Relaxed crystal structures

K3SnSb3 (Cm), relaxed in r2SCAN+rVV10:
{"group": "Cm", "cell": {"a": 17.635, "b": 4.295, "c": 6.925, "beta": 95.69}, "sites": [["K", "2a", 0, 0, 0], ["K", "2a", 0.287, 0, 0.7402], ["K", "2a", 0.584, 0, 0.495], ["Sn", "2a", 0.2031, 0, 0.2533], ["Sb", "2a", 0.3677, 0, 0.2367], ["Sb", "2a", 0.6639, 0, 0.9871], ["Sb", "2a", 0.9188, 0, 0.493]]}

KSrSb (P63/mmc), relaxed in r2SCAN+rVV10:
{"group": "P6_3/mmc", "cell": {"a": 5.801, "c": 7.127}, "sites": [["K", "2a", 0, 0, 0], ["Sr", "2c", "1/3", "2/3", 0.25], ["Sb", "2d", "1/3", "2/3", 0.75]]}

Cs2KSb (Fm-3m), relaxed in r2SCAN+rVV10:
{"group": "Fm-3m", "cell": {"a": 9.005}, "sites": [["Sb", "4a", 0, 0, 0], ["K", "4b", 0.5, 0.5, 0.5], ["Cs", "8c", 0.25, 0.25, 0.25]]}
